Relaxed point defects in Ba2Ta2O7 (Cmcm)

Each is one defect in a periodic cell, named by the atoms that it adds and removes. Nearby atoms may have rearranged, and its site needn't be the most stable one. Unless it was free, the lattice is the bulk crystal's, which may come from another functional.

One Ta vacancy (Ba16O56Ta15, charge -5), loosely relaxed in r2SCAN:
87
Lattice="8.0839 0 5.882 -8.0839 0 5.882 2.021 -13.6827 0" pbc="T T T"
Ba -0.006 -12.233 1.471
O 0.021 -9.478 1.471
Ta 2.045 -9.295 1.47
Ba 2.058 -5.543 1.472
Ta -0.064 -1.597 1.472
O 1.752 -1.281 1.469
O -1.998 -7.964 2.808
O 2.039 -8.022 2.813
O 2.047 -10.897 2.931
O -2.022 -10.815 2.89
O -0.076 -2.831 2.941
O 1.941 -13.652 2.997
O 6.062 -13.494 3.134
O 4.038 -5.801 3.088
O 0.036 -5.735 3.063
O 4.048 -2.946 3.214
Ba 2.144 -1.491 4.186
Ba 5.941 -1.49 4.189
O -4.052 -12.19 4.397
O 0.009 -12.19 4.398
Ta 2.021 -12.175 4.411
O 4.031 -12.192 4.428
Ta -2.022 -12.107 4.409
Ta 6.062 -12.107 4.415
Ba -0.009 -8.18 4.404
Ba -4.035 -8.121 4.364
Ta 0 -4.473 4.412
Ta 4.039 -4.447 4.36
O -1.992 -4.27 4.374
O 1.989 -4.265 4.449
O 6.092 -4.271 4.45
Ba 4.049 -8.121 4.458
Ta -4.045 -4.446 4.468
Ba -5.941 -1.49 4.639
Ba -2.144 -1.49 4.638
O -4.041 -2.945 5.614
O -2.022 -13.493 5.69
O -4.041 -5.801 5.738
O 2.099 -13.65 5.831
O 10.024 -13.651 5.828
O -0.034 -5.734 5.762
O 4.038 -5.726 5.803
O 8.121 -5.736 5.763
O 6.062 -13.609 5.894
O -6.038 -10.895 5.891
O 1.994 -10.89 5.891
O -2.019 -10.795 5.852
O 6.063 -10.817 5.937
O 0.07 -2.832 5.886
O 8.002 -2.83 5.884
O -6.046 -8.021 6.01
O -2.026 -7.954 6.019
O 1.986 -8.017 6.012
O 6.083 -7.965 6.014
O 4.041 -2.815 5.953
Ba -3.963 -12.344 7.353
Ba -0.08 -12.343 7.353
Ba 4.047 -12.229 7.354
O -4.028 -9.51 7.352
O -0.02 -9.504 7.353
O 4.027 -9.456 7.353
Ta 1.996 -9.292 7.352
Ta 6.07 -9.253 7.352
Ta -2.029 -9.235 7.352
Ba -2.059 -5.469 7.356
Ba 2.039 -5.519 7.352
Ba 6.039 -5.482 7.355
Ta 0.062 -1.595 7.354
Ta 4.04 -1.548 7.354
O -1.754 -1.282 7.356
O 2.077 -1.288 7.354
O 6.005 -1.289 7.354
O -2.022 -7.954 8.687
O 1.988 -8.017 8.692
O 6.063 -13.607 8.813
O 1.994 -10.89 8.815
O 0.076 -2.83 8.825
O 4.044 -2.814 8.756
O 2.101 -13.649 8.877
O -2.02 -10.794 8.857
O -0.033 -5.732 8.946
O 4.034 -5.723 8.905
O 0.009 -12.19 10.308
Ta 2.021 -12.174 10.295
Ba -0.009 -8.178 10.301
Ta 0 -4.472 10.297
O 1.989 -4.267 10.264

One Ta vacancy (Ba16O56Ta15, charge -4, atomic moments summing to 0.9 μB), loosely relaxed in r2SCAN:
87
Lattice="8.0839 0 5.882 -8.0839 0 5.882 2.021 -13.6827 0" pbc="T T T"
Ba 0.005 -12.227 1.471
O 0.021 -9.479 1.471
Ta 2.048 -9.293 1.47
Ba 2.06 -5.578 1.471
Ta -0.052 -1.596 1.472
O 1.767 -1.29 1.469
O -2 -7.974 2.812
O 2.046 -8.021 2.814
O 2.052 -10.895 2.931
O -2.024 -10.834 2.882
O -0.06 -2.827 2.945
O 1.948 -13.651 2.995
O 4.037 -5.772 3.115
O 0.052 -5.728 3.067
O 6.062 -13.507 3.158
O 4.049 -2.935 3.217
Ba 2.113 -1.46 4.208
Ba 5.973 -1.458 4.212
O -2.002 -4.261 4.344
O -4.05 -12.191 4.391
O 0.007 -12.192 4.391
Ta 2.021 -12.164 4.412
O 4.034 -12.192 4.434
Ta -2.021 -12.091 4.418
Ta 6.063 -12.092 4.406
Ba -4.037 -8.172 4.365
Ba -0.006 -8.177 4.403
Ta -4.046 -4.471 4.394
Ta -0.001 -4.463 4.412
Ta 4.038 -4.472 4.434
Ba 4.047 -8.172 4.457
O 2 -4.258 4.481
O 6.081 -4.262 4.481
Ba -5.972 -1.46 4.617
Ba -2.112 -1.459 4.615
O -4.039 -2.935 5.61
O -2.023 -13.506 5.668
O -4.041 -5.773 5.712
O 2.093 -13.647 5.832
O -0.052 -5.724 5.759
O 4.04 -5.749 5.827
O 8.137 -5.728 5.759
O 6.063 -13.64 5.915
O -6.033 -10.893 5.891
O 1.99 -10.885 5.888
O -2.019 -10.797 5.851
O 6.061 -10.835 5.943
O 0.055 -2.826 5.882
O 4.04 -2.819 5.941
O 8.018 -2.826 5.88
O -6.039 -8.019 6.009
O -2.033 -7.95 6.016
O 1.987 -8.01 6.012
O 6.081 -7.975 6.011
Ba -3.965 -12.348 7.354
Ba -0.078 -12.344 7.353
Ba 4.038 -12.22 7.353
O -4.024 -9.512 7.352
O -0.023 -9.499 7.353
O 4.025 -9.46 7.353
Ta 1.994 -9.283 7.353
Ta 6.072 -9.258 7.353
Ta -2.028 -9.224 7.353
Ba -2.062 -5.49 7.356
Ba 2.009 -5.54 7.353
Ba 6.07 -5.511 7.356
Ta 0.05 -1.594 7.354
Ta 4.041 -1.487 7.354
O -1.769 -1.287 7.356
O 2.071 -1.299 7.354
O 6.011 -1.302 7.354
O -2.03 -7.951 8.691
O 1.988 -8.01 8.693
O 6.063 -13.639 8.792
O 1.991 -10.885 8.817
O 0.06 -2.825 8.828
O 4.042 -2.818 8.767
O 2.094 -13.646 8.875
O -2.021 -10.796 8.857
O -0.052 -5.722 8.948
O 4.036 -5.746 8.881
O 1.999 -4.259 10.231
O 0.007 -12.191 10.315
Ta 2.021 -12.164 10.294
Ba -0.006 -8.175 10.303
Ta -0.001 -4.462 10.297
O 1.947 -13.65 11.712

One interstitial O atom (Ba16O57Ta16, charge -2), loosely relaxed in r2SCAN:
89
Lattice="8.0839 0 5.882 -8.0839 0 5.882 2.021 -13.6827 0" pbc="T T T"
Ba 0.002 -12.241 1.424
O 0.004 -9.501 1.398
O 2.012 -1.361 1.439
Ta 2.024 -9.259 1.481
Ba 2.043 -5.523 1.48
Ta 0.087 -1.538 1.479
O 2.018 -13.649 2.849
O -2.031 -10.907 2.819
O 2.037 -10.907 2.819
O -1.991 -8.007 2.817
O 1.998 -8.009 2.821
O 0.028 -2.785 2.923
O 3.828 -2.828 2.999
O 0.018 -5.673 3.101
O 4.027 -5.689 3.122
O 4.087 -12.256 4.26
O 0.003 -12.218 4.333
Ba -2.019 -1.408 4.267
Ta -2.025 -12.121 4.375
Ta 2.026 -12.122 4.375
Ta 6.07 -12.122 4.37
Ba -4.037 -8.115 4.415
Ba 4.042 -8.11 4.419
Ta -4.032 -4.415 4.445
Ta -0.003 -4.412 4.443
O -2.018 -4.148 4.389
Ba 2.004 -1.434 4.424
Ba 0 -8.097 4.475
Ta 4.032 -4.406 4.45
O 1.992 -4.196 4.532
O 6.066 -4.204 4.485
Ba 6.064 -1.459 4.558
O -2.13 -13.562 5.692
O 2.134 -13.558 5.693
O 6.047 -13.649 5.792
O -6.041 -10.863 5.78
O 6.048 -10.864 5.782
O -2.05 -10.797 5.752
O 2.055 -10.79 5.752
O -3.988 -5.671 5.783
O -0.046 -5.664 5.79
O 4.034 -5.67 5.798
O 8.1 -5.681 5.795
O 4.036 -2.778 5.89
O 8.091 -2.778 5.891
O -3.996 -2.736 5.867
O -0.039 -2.734 5.869
O -6.037 -7.978 6.024
O 6.05 -7.981 6.022
O -2.052 -7.919 6.023
O 2.048 -7.901 6.03
O -2.018 -0.799 6.749
Ba -3.998 -12.261 7.302
Ba 4.001 -12.261 7.301
Ba 0.001 -12.088 7.305
O -4.03 -9.484 7.346
O 4.036 -9.481 7.337
O 0.004 -9.409 7.257
Ta -2.031 -9.189 7.339
Ta 2.038 -9.198 7.335
O 2.035 -1.363 7.322
O 6.067 -1.355 7.318
Ta 6.071 -9.261 7.359
Ba 6.065 -5.53 7.375
Ba -2.02 -5.372 7.431
Ba 2.006 -5.438 7.369
Ta -3.725 -1.654 7.427
Ta -0.312 -1.653 7.427
Ta 3.961 -1.537 7.36
O -2.018 -2.64 7.979
O 6.071 -13.654 8.73
O -1.977 -10.907 8.75
O 1.981 -10.9 8.746
O -2.009 -7.987 8.717
O 2.022 -7.98 8.703
O -3.91 -0.059 8.733
O -0.125 -0.058 8.734
O 4.017 -2.788 8.8
O 0.222 -2.83 8.878
O 0.015 -5.684 9.002
O 4.03 -5.676 8.98
O 4.003 -12.255 10.14
O 0.003 -12.271 10.269
Ta 2.017 -12.122 10.252
Ba 0.009 -8.102 10.331
Ta 0.014 -4.408 10.332
Ba 2.041 -1.435 10.308
O 2.055 -4.2 10.405
O 2.042 -13.647 11.67

One interstitial O atom (Ba16O57Ta16, charge -1, atomic moments summing to 0.9 μB), loosely relaxed in r2SCAN:
89
Lattice="8.0839 0 5.882 -8.0839 0 5.882 2.021 -13.6827 0" pbc="T T T"
Ba 0.003 -12.23 1.442
O 0.004 -9.503 1.428
O 2.037 -1.355 1.415
Ta 2.022 -9.246 1.498
Ba 2.027 -5.521 1.467
Ta 0.064 -1.535 1.464
O -2.026 -10.918 2.85
O 2.031 -10.916 2.848
O -2 -8.008 2.841
O 2.007 -8.006 2.84
O 2.026 -13.67 2.853
O 0.038 -2.793 2.887
O 3.791 -2.831 2.938
O 0.028 -5.685 3.106
O 4.012 -5.689 3.108
O -4.073 -12.269 4.288
O 4.077 -12.269 4.29
Ba -2.019 -1.435 4.266
O 0.002 -12.252 4.351
Ta -2.023 -12.125 4.391
Ta 2.026 -12.123 4.391
Ta 6.068 -12.109 4.387
Ba -4.041 -8.125 4.44
Ba 4.048 -8.105 4.437
Ta -4.036 -4.423 4.444
Ta 0 -4.421 4.442
Ta 4.029 -4.403 4.427
O -2.018 -4.152 4.372
O 6.066 -4.139 4.351
Ba 2.001 -1.43 4.417
Ba 0.002 -8.112 4.48
O 2 -4.193 4.524
Ba 6.065 -1.423 4.522
O -2.111 -13.586 5.735
O 2.113 -13.583 5.735
O 6.052 -13.644 5.798
O -6.044 -10.854 5.79
O 6.051 -10.858 5.795
O -2.042 -10.814 5.771
O 2.046 -10.809 5.77
O -3.992 -5.668 5.786
O -0.042 -5.663 5.791
O 8.059 -5.651 5.781
O 4.076 -5.646 5.782
O -4.018 -2.733 5.847
O -0.018 -2.732 5.847
O 4.041 -2.753 5.86
O 8.089 -2.751 5.859
O -6.052 -7.967 6.043
O 6.056 -7.975 6.045
O -2.043 -7.923 6.04
O 2.047 -7.909 6.044
O -2.02 -0.902 6.79
Ba -4.012 -12.235 7.317
Ba 4.016 -12.239 7.316
Ba 0.001 -12.111 7.32
O -4.033 -9.486 7.349
O 4.039 -9.488 7.347
O 0.004 -9.434 7.282
Ta 3.984 -1.535 7.346
O 2.012 -1.357 7.297
O 6.067 -1.364 7.314
Ta 6.07 -9.251 7.377
Ta -2.029 -9.199 7.353
Ta 2.036 -9.202 7.351
Ba 2.023 -5.46 7.354
Ba 6.066 -5.545 7.411
Ba -2.019 -5.442 7.43
Ta -3.9 -1.615 7.4
Ta -0.139 -1.615 7.4
O -2.016 -2.486 7.908
O 6.064 -13.672 8.734
O -2.011 -7.988 8.725
O 2.023 -7.991 8.719
O -3.939 -0.054 8.728
O -0.099 -0.055 8.727
O -1.988 -10.911 8.759
O 1.993 -10.91 8.755
O 0.259 -2.833 8.818
O 4.01 -2.795 8.767
O 0.031 -5.685 8.989
O 4.019 -5.687 8.986
O 0.002 -12.273 10.265
Ta 2.02 -12.108 10.269
Ba 0.004 -8.099 10.338
Ta 0.018 -4.403 10.309
Ba 2.046 -1.431 10.297
O 2.047 -4.196 10.399
O 2.037 -13.642 11.679

One interstitial Ba atom (Ba17O56Ta16, charge +2), loosely relaxed in r2SCAN:
89
Lattice="8.0839 0 5.882 -8.0839 0 5.882 2.021 -13.6827 0" pbc="T T T"
O -0.01 -0.006 0.007
Ba 0.003 -12.252 1.471
O -0.01 -9.605 1.468
Ta 2.004 -9.283 1.47
Ba 2.06 -5.701 1.47
Ta -0.009 -1.518 1.472
O 2.01 -1.371 1.47
O -1.963 -8.056 2.832
O 1.955 -8.06 2.831
O 4.088 -2.775 2.904
O -0.006 -2.737 2.926
O -4.039 -0.002 2.94
O -0.009 -0.004 2.935
O 4.031 -0.034 2.948
O -2.001 -10.918 2.983
O 1.979 -10.916 2.973
O 4.195 -5.636 3.047
O -0.004 -5.729 3.069
Ba -0.002 -9.051 4.332
Ta -0.003 -4.371 4.252
O -2.039 -4.102 4.294
O 2.031 -4.115 4.293
O -4.046 -12.341 4.417
O -0.008 -12.282 4.417
O 4.038 -12.341 4.405
Ta -2.041 -12.189 4.405
Ta 2.032 -12.18 4.412
Ta 6.043 -12.189 4.418
Ba -4.051 -7.976 4.405
Ba 4.031 -7.976 4.417
Ta -4.043 -4.413 4.419
Ta 4.041 -4.412 4.407
Ba 2.02 -1.454 4.406
Ba -2.03 -1.44 4.414
Ba 6.054 -1.44 4.411
O 6.046 -4.104 4.529
O 6.082 -10.918 5.84
O 8.078 -5.733 5.754
O -3.886 -5.636 5.778
O 3.889 -5.627 5.777
O 2.015 -13.641 5.88
O -2.045 -11.007 5.891
O 2.038 -10.963 5.869
O -6.103 -10.918 5.852
O -0.008 -5.235 5.861
O -3.994 -2.774 5.921
O 3.979 -2.76 5.918
O 0.005 -2.658 5.893
O 8.077 -2.741 5.902
O -4.052 -0.033 5.878
O 4.045 -0.002 5.885
O -1.94 -8.24 5.964
O 1.913 -8.204 5.972
O -6.127 -8.06 5.99
O 6.117 -8.056 5.99
Ba -4.092 -12.268 7.353
Ba -0.011 -12.289 7.353
Ba 4.073 -12.255 7.353
O -0.005 -9.721 7.351
O -4.091 -9.569 7.354
O 4.074 -9.549 7.354
Ta -2.129 -9.442 7.352
Ta 2.109 -9.415 7.353
Ta 6.07 -9.275 7.352
Ba -0.03 -7.105 7.355
Ba 6.018 -5.694 7.354
Ba -2.104 -4.391 7.355
Ba 2.097 -4.415 7.351
Ta -4.079 -1.502 7.353
Ta -0.001 -1.453 7.354
Ta 4.066 -1.504 7.353
O -2.028 -1.397 7.355
O 2.027 -1.362 7.353
O 6.057 -1.372 7.354
O -1.942 -8.241 8.741
O 1.913 -8.204 8.734
O 2.016 -13.641 8.826
O -2.045 -11.008 8.814
O 2.036 -10.962 8.838
O -0.004 -5.231 8.844
O 3.978 -2.76 8.789
O 0.007 -2.656 8.817
O 3.887 -5.628 8.931
O -0.008 -12.282 10.29
Ta 2.031 -12.18 10.294
Ba 2.02 -1.455 10.301
Ba -0.003 -9.051 10.373
O 2.032 -4.115 10.419
Ta -0.002 -4.372 10.456

One interstitial Ba atom (Ba17O56Ta16, charge +3, atomic moments summing to 0.9 μB), loosely relaxed in r2SCAN:
89
Lattice="8.0839 0 5.882 -8.0839 0 5.882 2.021 -13.6827 0" pbc="T T T"
Ba -0.003 -12.247 1.471
O -0.008 -9.608 1.468
Ta 2.001 -9.28 1.47
Ba 2.067 -5.716 1.47
Ta -0.009 -1.502 1.472
O 2.007 -1.37 1.47
O -1.964 -8.06 2.832
O 1.951 -8.06 2.832
O 4.088 -2.773 2.904
O -0.007 -2.738 2.926
O -4.041 -0.005 2.94
O -0.01 -0.009 2.936
O 4.033 -0.032 2.944
O -2.003 -10.922 2.981
O 1.987 -10.918 2.975
O 4.192 -5.637 3.049
O -0.005 -5.743 3.088
Ta -0.004 -4.346 4.223
Ba -0.007 -9.067 4.331
O -2.036 -4.105 4.287
O 2.024 -4.117 4.286
O -4.048 -12.347 4.417
O -0.006 -12.286 4.417
O 4.036 -12.347 4.406
Ta -2.042 -12.184 4.406
Ta 2.032 -12.178 4.403
Ta 6.042 -12.184 4.417
Ba -4.048 -7.987 4.411
Ba 4.034 -7.986 4.412
Ta -4.045 -4.413 4.418
Ta 4.039 -4.412 4.407
Ba 2.038 -1.451 4.401
Ba -2.048 -1.435 4.408
Ba 6.035 -1.435 4.416
O 6.049 -4.106 4.535
O 8.075 -5.747 5.734
O 6.08 -10.922 5.842
O -3.889 -5.638 5.776
O 3.887 -5.63 5.774
O 2.015 -13.675 5.879
O -2.045 -10.993 5.887
O 2.037 -10.981 5.879
O -6.095 -10.92 5.85
O -0.008 -5.172 5.883
O -3.995 -2.773 5.92
O 3.979 -2.761 5.918
O 0.002 -2.685 5.89
O 8.076 -2.742 5.902
O -4.051 -0.031 5.882
O 4.043 -0.004 5.885
O 8.074 -0.012 5.888
O -1.915 -8.215 5.97
O 1.9 -8.207 5.975
O -6.132 -8.061 5.989
O 6.117 -8.06 5.99
Ba -4.083 -12.256 7.353
Ba -0.021 -12.287 7.353
Ba 4.082 -12.256 7.353
O -0.003 -9.715 7.351
O -4.082 -9.548 7.353
O 4.068 -9.549 7.354
Ta -2.12 -9.428 7.352
Ta 2.104 -9.425 7.353
Ta 6.068 -9.279 7.352
Ba -0.014 -7.078 7.356
Ba 6.006 -5.716 7.355
Ba -2.147 -4.397 7.354
Ba 2.14 -4.41 7.351
Ta -4.082 -1.498 7.353
Ta 4.069 -1.502 7.353
O -2.021 -1.409 7.355
Ta -0.002 -1.446 7.352
O 2.018 -1.377 7.352
O 6.059 -1.373 7.355
O -1.916 -8.217 8.735
O 1.9 -8.208 8.734
O 2.016 -13.676 8.828
O -2.044 -10.994 8.818
O 2.035 -10.982 8.828
O -0.003 -5.166 8.821
O 3.977 -2.761 8.788
O 0.005 -2.684 8.818
O 3.883 -5.631 8.935
O -0.006 -12.286 10.29
Ta 2.032 -12.179 10.304
Ba 2.038 -1.452 10.307
Ba -0.008 -9.069 10.375
O 2.025 -4.117 10.427
Ta -0.004 -4.346 10.485

One interstitial Ta atom (Ba16O56Ta17, charge +5), loosely relaxed in r2SCAN:
89
Lattice="8.0839 0 5.882 -8.0839 0 5.882 2.021 -13.6827 0" pbc="T T T"
Ba 0.018 -12.263 1.472
O -0.005 -9.572 1.469
Ta 2.007 -9.258 1.47
Ba 1.966 -5.657 1.469
Ta -0.01 -1.681 1.471
O 1.981 -1.361 1.472
O 1.968 -8.051 2.838
O -1.975 -8.049 2.84
O -0.005 -2.873 2.932
O 4.033 -2.752 2.916
O -2.003 -13.655 2.964
O -2.043 -10.898 2.963
O 2.031 -10.907 2.961
O 4.086 -5.643 3.043
O -0.019 -0.001 3.001
O -0.01 -5.779 3.208
Ba -0.002 -9.073 4.276
O 6.088 -4.189 4.341
O -4.047 -12.305 4.403
O 4.037 -12.304 4.42
Ta -2.047 -12.17 4.391
O -0.01 -12.213 4.438
Ta 2.031 -12.193 4.381
Ta 6.037 -12.169 4.434
Ba -4.045 -7.957 4.411
Ba 4.036 -7.959 4.412
Ta -4.049 -4.425 4.416
Ta 4.035 -4.425 4.408
Ba -2.015 -1.464 4.415
Ba 2 -1.476 4.408
Ba 6.07 -1.465 4.41
Ta -0.008 -4.528 4.479
O -1.997 -4.185 4.482
O 1.986 -4.198 4.479
O 8.076 -5.787 5.611
O -3.995 -5.644 5.779
O 3.989 -5.646 5.772
O 6.081 -13.655 5.861
O -2.041 -13.631 5.896
O 2.012 -13.639 5.898
O -6.051 -10.908 5.863
O 6.042 -10.899 5.863
O -2.046 -10.8 5.859
O 2.025 -10.807 5.864
O 8.078 -2.876 5.896
O -4.051 -2.752 5.91
O 0.004 -2.786 5.945
O 4.029 -2.767 5.916
O -6.116 -8.052 5.982
O 6.103 -8.05 5.984
O -1.519 -7.948 6.131
O 1.503 -7.949 6.133
O -0.008 -5.693 6.062
Ba -4.093 -12.251 7.353
Ba -0.012 -12.282 7.354
Ba 4.057 -12.234 7.354
O -0.012 -9.634 7.352
O -3.985 -9.35 7.354
Ta -2.065 -9.409 7.353
Ta 2.049 -9.42 7.353
O 3.971 -9.35 7.356
Ta 6.065 -9.256 7.354
Ta -0.007 -7.262 7.351
Ba 6.104 -5.656 7.351
Ba -2.181 -4.5 7.354
Ba 2.172 -4.519 7.353
Ta -4.092 -1.493 7.354
Ta -0.002 -1.492 7.354
Ta 4.075 -1.513 7.353
O -2.038 -1.411 7.355
O 2.035 -1.376 7.353
O 6.081 -1.382 7.355
O -1.519 -7.944 8.572
O 1.501 -7.95 8.57
O -0.007 -5.693 8.642
O -2.04 -13.632 8.811
O 2.012 -13.639 8.809
O -2.045 -10.799 8.849
O 2.022 -10.807 8.844
O 0.006 -2.786 8.762
O 4.028 -2.766 8.792
O 3.99 -5.645 8.934
Ta -0.006 -4.532 10.227
O 1.986 -4.198 10.231
O -0.01 -12.214 10.271
Ta 2.031 -12.193 10.326
Ba 1.999 -1.477 10.3
Ba -0.005 -9.068 10.429
O -0.019 -0.003 11.706

O in place of one Ba atom (Ba15O57Ta16, charge +2), loosely relaxed in r2SCAN:
88
Lattice="8.0839 0 5.882 -8.0839 0 5.882 2.021 -13.6827 0" pbc="T T T"
O 1.208 -6.106 0.824
Ba -0.048 -12.211 1.418
Ta -0.007 -1.553 1.445
O 2.01 -1.37 1.383
O -0.026 -9.507 1.598
Ta 1.984 -9.208 1.61
O 1.438 -5.726 2.018
O 2.013 -10.917 2.848
O -0.017 -2.801 2.844
O -2.043 -10.88 2.898
O -2.107 -7.949 2.9
O 0.247 -5.79 2.878
O 4.066 -2.78 2.874
O -0.003 -0.018 2.858
O 2.031 -8.097 2.997
O 4.031 -5.71 3.138
O 0.002 -12.29 4.336
Ta 2.005 -12.11 4.33
O -1.969 -4.227 4.255
Ba -2.064 -1.449 4.326
Ba 2.045 -1.426 4.334
O -4.075 -12.272 4.353
O 4.008 -12.299 4.355
Ta -2.039 -12.116 4.367
Ta 6.035 -12.112 4.377
Ta 3.987 -4.422 4.393
O 1.992 -4.12 4.43
Ba 6.001 -1.401 4.365
Ba -0.066 -8.326 4.484
Ba -4.164 -7.963 4.548
Ba 4.091 -7.988 4.539
Ta -4.083 -4.41 4.454
Ta 0.025 -4.317 4.479
O 6.077 -4.159 4.482
O -0.043 -5.71 5.643
O -6.141 -10.761 5.73
O -2.036 -13.641 5.79
O 6.042 -13.611 5.797
O -2.041 -10.86 5.797
O 2 -10.907 5.782
O 6.083 -10.811 5.759
O -4.066 -5.614 5.788
O 3.984 -5.586 5.831
O -0.029 -2.815 5.771
O -3.999 -2.722 5.789
O 4.032 -2.695 5.818
O -0.019 -0.044 5.827
O 8.063 -2.853 5.855
O 1.973 -7.983 6.049
O -2.07 -7.953 6.05
O 6.202 -7.893 6.099
O -6.36 -7.76 6.204
Ta -0.017 -1.422 7.238
Ba -4.044 -12.22 7.287
Ba -0.055 -12.226 7.296
Ba 4.063 -12.188 7.302
O -4.126 -9.45 7.267
O -0.036 -9.533 7.3
O 4.037 -9.465 7.286
Ta -2.064 -9.256 7.343
Ta 2.008 -9.276 7.345
Ta -4.057 -1.565 7.313
Ta 4.028 -1.541 7.308
O -2.021 -1.386 7.273
O 1.985 -1.389 7.278
O 6.063 -1.355 7.276
Ta 6.034 -9.169 7.43
Ba -2.071 -5.63 7.442
Ba 6.045 -5.436 7.358
Ba 1.921 -5.661 7.451
O -0.056 -2.971 8.641
O 6.033 -13.646 8.744
O 1.993 -10.984 8.719
O -2.01 -8.063 8.731
O 1.953 -8.098 8.745
O 4.04 -2.751 8.736
O -0.015 -0.118 8.715
O -4.057 -0.001 8.73
O -2.07 -10.91 8.752
O 4.015 -5.645 8.952
O -0.017 -5.86 9.499
Ta -0.001 -4.152 10.123
O -0.016 -12.266 10.208
O 1.99 -4.094 10.219
Ba 2.059 -1.386 10.242
Ta 2.005 -12.091 10.288
Ba -0.055 -8.71 10.295
O 2.005 -13.647 11.66

O in place of one Ba atom (Ba15O57Ta16, charge -2), loosely relaxed in r2SCAN:
88
Lattice="8.0839 0 5.882 -8.0839 0 5.882 2.021 -13.6827 0" pbc="T T T"
O 2.813 -13.649 0.663
Ba 0.032 -12.233 1.449
O -0.001 -9.525 1.482
Ta 2.074 -9.299 1.462
Ba 2.021 -5.591 1.535
Ta 0.007 -1.6 1.611
O 2.085 -1.653 1.712
O -2.042 -8.023 2.785
O 2.028 -8.045 2.818
O -2.021 -10.924 2.931
O 1.978 -10.918 2.928
O -4.036 -0.008 2.947
O 0.016 -2.845 3.035
O 4.153 -2.808 2.986
O 4.086 -0.029 2.991
O -0.008 -5.699 3.136
O 4.066 -5.688 3.106
O -0.064 -0.102 3.156
O -4.08 -12.244 4.299
Ta 2.054 -12.157 4.333
Ta 6.051 -12.11 4.306
O -0.018 -12.304 4.419
Ta -2.048 -12.129 4.448
Ba -0.022 -8.23 4.392
Ba 4.081 -8.158 4.392
Ba -4.069 -8.1 4.388
Ta 4.063 -4.423 4.445
Ba 6.021 -1.456 4.407
O 4.055 -12.311 4.461
Ta -4.044 -4.385 4.457
Ta 0.003 -4.446 4.49
O -2.007 -4.187 4.514
O 2.047 -4.198 4.478
O 6.095 -4.178 4.482
Ba -2.043 -1.438 4.493
Ba 2.041 -1.441 4.473
O -6.133 -10.771 5.737
O 2.02 -10.894 5.825
O 6.092 -10.924 5.842
O -1.983 -10.835 5.807
O -4.073 -5.672 5.776
O 0.018 -5.727 5.807
O 4.084 -5.705 5.771
O 8.128 -5.652 5.768
O 2.03 -7.947 5.93
O -4.037 -2.774 5.939
O -4.044 -0.016 5.871
O 0.017 -0.013 5.942
O 4.091 -0.033 5.93
O -6.07 -7.987 6.04
O -2.057 -7.984 5.988
O 6.114 -8.007 5.992
O 0.026 -2.803 5.955
O 4.073 -2.808 5.955
O 8.105 -2.729 5.957
O 0.005 -9.476 7.247
Ta 2.012 -9.233 7.246
Ba -0.039 -12.223 7.295
Ba 4.062 -12.224 7.296
O -4.042 -9.471 7.334
O 4.049 -9.499 7.255
Ta -2.067 -9.279 7.306
Ta 6.086 -9.286 7.321
Ba -2.023 -5.566 7.358
Ba 6.089 -5.584 7.368
Ba 2.054 -5.512 7.359
Ta -4.101 -1.526 7.413
Ta -0.021 -1.49 7.386
Ta 4.039 -1.52 7.395
O -2.003 -1.377 7.377
O 2.054 -1.398 7.389
O 6.115 -1.389 7.428
O 2.033 -7.98 8.612
O 2.038 -13.623 8.743
O 1.998 -10.817 8.707
O -1.989 -8.011 8.653
O -1.995 -10.838 8.826
O 4.076 -2.765 8.871
O 0.005 -2.727 8.889
O 0.018 -5.644 8.971
O 4.062 -5.642 8.987
O -0.006 -12.237 10.168
Ta 2.037 -11.974 10.188
Ba 0.036 -8.143 10.259
Ta 0.019 -4.386 10.309
O 2.034 -4.118 10.31
Ba 1.997 -1.368 10.362
O 1.686 -13.583 11.469
